Relaxed structures from a DFT study of CH2C(C)OH adsorbed on Rh(211)

They can include metastable forms and reference structures, such as a clean host or a free molecule. Learned potentials proposed many of the starting structures, and made any amorphous part.

A slab (C3H3ORh72), relaxed in rev-vdW-DF2 with the first 36 atoms held:
79
Lattice="10.4379 0 0 -2.0876 10.227 0 0 0 25" pbc="T T F"
Rh 9.394 0.852 6
Rh 7.307 2.557 6
Rh 5.219 4.261 6
Rh 3.131 5.966 6
Rh 1.044 7.67 6
Rh -1.044 9.375 6
Rh 3.479 0 6.778
Rh 1.392 1.704 6.778
Rh -0.696 3.409 6.778
Rh 7.654 5.114 6.778
Rh 5.567 6.818 6.778
Rh 3.479 8.523 6.778
Rh 5.915 0.852 7.556
Rh 3.827 2.557 7.556
Rh 1.74 4.261 7.556
Rh -0.348 5.966 7.556
Rh 8.002 7.67 7.556
Rh 5.915 9.375 7.556
Rh 0 0 8.334
Rh 8.35 1.704 8.334
Rh 6.263 3.409 8.334
Rh 4.175 5.114 8.334
Rh 2.088 6.818 8.334
Rh 0 8.523 8.334
Rh 2.436 0.852 9.112
Rh 0.348 2.557 9.112
Rh 8.698 4.261 9.112
Rh 6.611 5.966 9.112
Rh 4.523 7.67 9.112
Rh 2.436 9.375 9.112
Rh 6.959 0 9.89
Rh 4.871 1.704 9.89
Rh 2.783 3.409 9.89
Rh 0.696 5.114 9.89
Rh -1.392 6.818 9.89
Rh 6.959 8.523 9.89
Rh 9.38 0.844 10.65
Rh 7.294 2.549 10.647
Rh 5.215 4.259 10.65
Rh 1.04 7.652 10.646
Rh -1.047 9.357 10.648
Rh 3.128 5.959 10.652
Rh 1.38 1.695 11.392
Rh 9.731 3.379 11.418
Rh 7.636 5.093 11.406
Rh 5.549 6.798 11.398
Rh 3.457 8.503 11.403
Rh 1.363 10.208 11.412
Rh 5.909 0.853 12.176
Rh 3.819 2.568 12.171
Rh 1.743 4.253 12.178
Rh -0.35 5.961 12.177
Rh 7.997 7.669 12.187
Rh 5.912 9.373 12.185
Rh 8.311 1.724 13.007
Rh 6.251 3.411 13.039
Rh 4.176 5.116 13.047
Rh 2.09 6.808 13.043
Rh 0.023 8.485 13.009
Rh 8.327 10.188 12.994
Rh 8.683 4.251 13.706
Rh 6.602 5.973 13.709
Rh 4.517 7.657 13.703
Rh 2.427 9.36 13.706
Rh 2.465 0.832 13.793
Rh 0.311 2.554 13.821
Rh 4.842 1.669 14.417
Rh 2.791 3.422 14.43
Rh 0.658 5.072 14.416
Rh 9.022 6.77 14.423
Rh 4.814 10.197 14.417
Rh 6.917 8.517 14.498
C 0.682 0.79 14.674
C -1.846 10.119 15.719
H -0.051 9.521 15.859
H 8.673 0.57 16.007
C 7.235 9.914 16.118
O -0.906 9.39 16.351
H 7.093 9.354 17.049

A slab (C3H3ORh72), relaxed in rev-vdW-DF2 with the first 36 atoms held:
79
Lattice="10.4379 0 0 -2.0876 10.227 0 0 0 25" pbc="T T F"
Rh 9.394 0.852 6
Rh 7.307 2.557 6
Rh 5.219 4.261 6
Rh 3.131 5.966 6
Rh 1.044 7.67 6
Rh -1.044 9.375 6
Rh 3.479 0 6.778
Rh 1.392 1.704 6.778
Rh -0.696 3.409 6.778
Rh 7.654 5.114 6.778
Rh 5.567 6.818 6.778
Rh 3.479 8.523 6.778
Rh 5.915 0.852 7.556
Rh 3.827 2.557 7.556
Rh 1.74 4.261 7.556
Rh -0.348 5.966 7.556
Rh 8.002 7.67 7.556
Rh 5.915 9.375 7.556
Rh 0 0 8.334
Rh 8.35 1.704 8.334
Rh 6.263 3.409 8.334
Rh 4.175 5.114 8.334
Rh 2.088 6.818 8.334
Rh 0 8.523 8.334
Rh 2.436 0.852 9.112
Rh 0.348 2.557 9.112
Rh 8.698 4.261 9.112
Rh 6.611 5.966 9.112
Rh 4.523 7.67 9.112
Rh 2.436 9.375 9.112
Rh 6.959 0 9.89
Rh 4.871 1.704 9.89
Rh 2.783 3.409 9.89
Rh 0.696 5.114 9.89
Rh -1.392 6.818 9.89
Rh 6.959 8.523 9.89
Rh 9.381 0.84 10.646
Rh 1.035 7.659 10.647
Rh -1.051 9.367 10.636
Rh 7.293 2.543 10.654
Rh 5.209 4.25 10.652
Rh 3.122 5.952 10.653
Rh 1.372 1.671 11.417
Rh 9.726 3.385 11.397
Rh 7.631 5.087 11.402
Rh 5.543 6.793 11.4
Rh 3.46 8.503 11.398
Rh 1.362 10.209 11.424
Rh 7.985 7.656 12.145
Rh 5.913 0.852 12.179
Rh 3.809 2.531 12.192
Rh 1.742 4.262 12.172
Rh -0.352 5.961 12.173
Rh 5.917 9.37 12.183
Rh 8.355 1.688 13.026
Rh 6.261 3.409 13.04
Rh 4.175 5.113 13.04
Rh 2.076 6.821 13.03
Rh 0.002 8.528 13.026
Rh -2.073 10.216 13.05
Rh 0.325 2.589 13.693
Rh 8.681 4.233 13.69
Rh 6.591 5.955 13.703
Rh 4.509 7.656 13.696
Rh 2.462 9.369 13.702
Rh 2.421 0.882 13.893
Rh 4.876 1.675 14.424
Rh 2.761 3.433 14.417
Rh 0.639 5.094 14.413
Rh 9.016 6.799 14.416
Rh 6.966 8.501 14.448
Rh 4.851 10.174 14.418
C -1.391 8.911 14.593
C -0.535 9.569 15.583
H 0.546 1.226 15.828
C 1.526 0.736 15.871
H 0.361 7.92 15.893
O 0.328 8.824 16.304
H 2.174 1.071 16.685

A slab (C3H3ORh72), relaxed in rev-vdW-DF2 with the first 36 atoms held:
79
Lattice="10.4379 0 0 -2.0876 10.227 0 0 0 25" pbc="T T F"
Rh 9.394 0.852 6
Rh 7.307 2.557 6
Rh 5.219 4.261 6
Rh 3.131 5.966 6
Rh 1.044 7.67 6
Rh -1.044 9.375 6
Rh 3.479 0 6.778
Rh 1.392 1.704 6.778
Rh -0.696 3.409 6.778
Rh 7.654 5.114 6.778
Rh 5.567 6.818 6.778
Rh 3.479 8.523 6.778
Rh 5.915 0.852 7.556
Rh 3.827 2.557 7.556
Rh 1.74 4.261 7.556
Rh -0.348 5.966 7.556
Rh 8.002 7.67 7.556
Rh 5.915 9.375 7.556
Rh 0 0 8.334
Rh 8.35 1.704 8.334
Rh 6.263 3.409 8.334
Rh 4.175 5.114 8.334
Rh 2.088 6.818 8.334
Rh 0 8.523 8.334
Rh 2.436 0.852 9.112
Rh 0.348 2.557 9.112
Rh 8.698 4.261 9.112
Rh 6.611 5.966 9.112
Rh 4.523 7.67 9.112
Rh 2.436 9.375 9.112
Rh 6.959 0 9.89
Rh 4.871 1.704 9.89
Rh 2.783 3.409 9.89
Rh 0.696 5.114 9.89
Rh -1.392 6.818 9.89
Rh 6.959 8.523 9.89
Rh 9.369 0.85 10.627
Rh 5.216 4.261 10.642
Rh 1.037 7.652 10.646
Rh -1.052 9.361 10.642
Rh 7.29 2.548 10.655
Rh 3.12 5.951 10.653
Rh 1.38 1.686 11.4
Rh 9.72 3.387 11.397
Rh 7.641 5.094 11.402
Rh 5.546 6.798 11.4
Rh 3.463 8.499 11.4
Rh 1.365 10.201 11.414
Rh 5.911 0.851 12.18
Rh 3.83 2.56 12.169
Rh 1.74 4.263 12.177
Rh -0.341 5.977 12.186
Rh 7.993 7.656 12.18
Rh 5.93 9.371 12.187
Rh 10.416 0.039 13.003
Rh 8.348 1.703 13.028
Rh 6.252 3.406 13.036
Rh 4.17 5.115 13.041
Rh 2.078 6.824 13.032
Rh -0.014 8.491 13.137
Rh 0.328 2.589 13.709
Rh 8.685 4.229 13.705
Rh 6.576 5.945 13.702
Rh 4.52 7.663 13.701
Rh 2.472 9.356 13.712
Rh 2.415 0.843 13.825
Rh 4.83 1.655 14.412
Rh 2.746 3.367 14.411
Rh 0.669 5.069 14.418
Rh 4.842 10.192 14.413
Rh 8.953 6.686 14.469
Rh 7.002 8.493 14.461
C -0.917 9.656 14.493
C -1.62 9.159 15.664
H 10.085 0.632 16.014
C -1.233 7.85 16.197
H -0.148 7.733 16.355
O 8.186 10.032 16.517
H 8.611 7.52 17.059

A slab (C3H3ORh72), relaxed in rev-vdW-DF2 with the first 36 atoms held:
79
Lattice="10.4379 0 0 -2.0876 10.227 0 0 0 25" pbc="T T F"
Rh 9.394 0.852 6
Rh 7.307 2.557 6
Rh 5.219 4.261 6
Rh 3.131 5.966 6
Rh 1.044 7.67 6
Rh -1.044 9.375 6
Rh 3.479 0 6.778
Rh 1.392 1.704 6.778
Rh -0.696 3.409 6.778
Rh 7.654 5.114 6.778
Rh 5.567 6.818 6.778
Rh 3.479 8.523 6.778
Rh 5.915 0.852 7.556
Rh 3.827 2.557 7.556
Rh 1.74 4.261 7.556
Rh -0.348 5.966 7.556
Rh 8.002 7.67 7.556
Rh 5.915 9.375 7.556
Rh 0 0 8.334
Rh 8.35 1.704 8.334
Rh 6.263 3.409 8.334
Rh 4.175 5.114 8.334
Rh 2.088 6.818 8.334
Rh 0 8.523 8.334
Rh 2.436 0.852 9.112
Rh 0.348 2.557 9.112
Rh 8.698 4.261 9.112
Rh 6.611 5.966 9.112
Rh 4.523 7.67 9.112
Rh 2.436 9.375 9.112
Rh 6.959 0 9.89
Rh 4.871 1.704 9.89
Rh 2.783 3.409 9.89
Rh 0.696 5.114 9.89
Rh -1.392 6.818 9.89
Rh 6.959 8.523 9.89
Rh 9.369 0.846 10.633
Rh 7.291 2.546 10.649
Rh 5.216 4.261 10.641
Rh 1.041 7.651 10.643
Rh -1.056 9.36 10.647
Rh 3.122 5.952 10.656
Rh 1.373 1.673 11.407
Rh 9.724 3.386 11.394
Rh 7.635 5.092 11.398
Rh 5.55 6.797 11.401
Rh 3.463 8.5 11.401
Rh 1.371 10.206 11.41
Rh 5.917 0.853 12.179
Rh 3.828 2.562 12.171
Rh 1.743 4.26 12.174
Rh -0.351 5.977 12.178
Rh 7.995 7.648 12.188
Rh 5.929 9.373 12.184
Rh 8.354 1.71 13.028
Rh 6.255 3.405 13.031
Rh 4.172 5.112 13.039
Rh 2.086 6.825 13.037
Rh 10.403 0.006 13.061
Rh 0.02 8.506 13.095
Rh 0.329 2.588 13.705
Rh 8.682 4.244 13.686
Rh 6.588 5.943 13.705
Rh 4.529 7.662 13.706
Rh 2.476 9.361 13.713
Rh 2.429 0.856 13.82
Rh 4.84 1.661 14.411
Rh 2.745 3.374 14.413
Rh 0.659 5.072 14.407
Rh 9.003 6.705 14.444
Rh 4.839 10.196 14.413
Rh 6.907 8.476 14.506
C -0.869 9.647 14.495
C -1.401 9.101 15.722
H 0.218 8.115 15.983
H 9.523 0.257 16.088
C 7.743 9.441 16.222
O -0.62 8.276 16.484
H 7.457 8.98 17.172

A slab (C3H3ORh72), relaxed in rev-vdW-DF2 with the first 36 atoms held:
79
Lattice="10.4379 0 0 -2.0876 10.227 0 0 0 25" pbc="T T F"
Rh 9.394 0.852 6
Rh 7.307 2.557 6
Rh 5.219 4.261 6
Rh 3.131 5.966 6
Rh 1.044 7.67 6
Rh -1.044 9.375 6
Rh 3.479 0 6.778
Rh 1.392 1.704 6.778
Rh -0.696 3.409 6.778
Rh 7.654 5.114 6.778
Rh 5.567 6.818 6.778
Rh 3.479 8.523 6.778
Rh 5.915 0.852 7.556
Rh 3.827 2.557 7.556
Rh 1.74 4.261 7.556
Rh -0.348 5.966 7.556
Rh 8.002 7.67 7.556
Rh 5.915 9.375 7.556
Rh 0 0 8.334
Rh 8.35 1.704 8.334
Rh 6.263 3.409 8.334
Rh 4.175 5.114 8.334
Rh 2.088 6.818 8.334
Rh 0 8.523 8.334
Rh 2.436 0.852 9.112
Rh 0.348 2.557 9.112
Rh 8.698 4.261 9.112
Rh 6.611 5.966 9.112
Rh 4.523 7.67 9.112
Rh 2.436 9.375 9.112
Rh 6.959 0 9.89
Rh 4.871 1.704 9.89
Rh 2.783 3.409 9.89
Rh 0.696 5.114 9.89
Rh -1.392 6.818 9.89
Rh 6.959 8.523 9.89
Rh 9.373 0.845 10.636
Rh 7.29 2.545 10.649
Rh 5.218 4.262 10.636
Rh 3.119 5.951 10.655
Rh 1.034 7.654 10.656
Rh -1.05 9.361 10.65
Rh 1.382 1.683 11.399
Rh 9.723 3.385 11.393
Rh 7.637 5.092 11.401
Rh 5.55 6.794 11.402
Rh 3.464 8.496 11.4
Rh 1.372 10.203 11.414
Rh 5.917 0.847 12.178
Rh 3.833 2.566 12.164
Rh 1.737 4.265 12.177
Rh -0.36 5.983 12.195
Rh 7.993 7.653 12.183
Rh 5.935 9.366 12.187
Rh 10.414 0.015 13.021
Rh 8.352 1.702 13.025
Rh 6.252 3.398 13.03
Rh 4.169 5.112 13.035
Rh 2.078 6.827 13.033
Rh -0.007 8.509 13.175
Rh 0.332 2.584 13.704
Rh 8.679 4.22 13.683
Rh 6.57 5.915 13.701
Rh 4.533 7.662 13.701
Rh 2.483 9.354 13.713
Rh 2.444 0.867 13.811
Rh 4.848 1.658 14.411
Rh 2.75 3.38 14.411
Rh 0.659 5.066 14.412
Rh 4.856 10.186 14.415
Rh 9.004 6.673 14.459
Rh 6.937 8.47 14.494
C -0.862 9.725 14.527
C -1.706 9.487 15.678
C 8.388 8.15 16.092
H -1.145 7.445 16.176
O 0.078 0.358 16.424
H 7.793 8.033 17.009
H 9.915 0.101 17.148
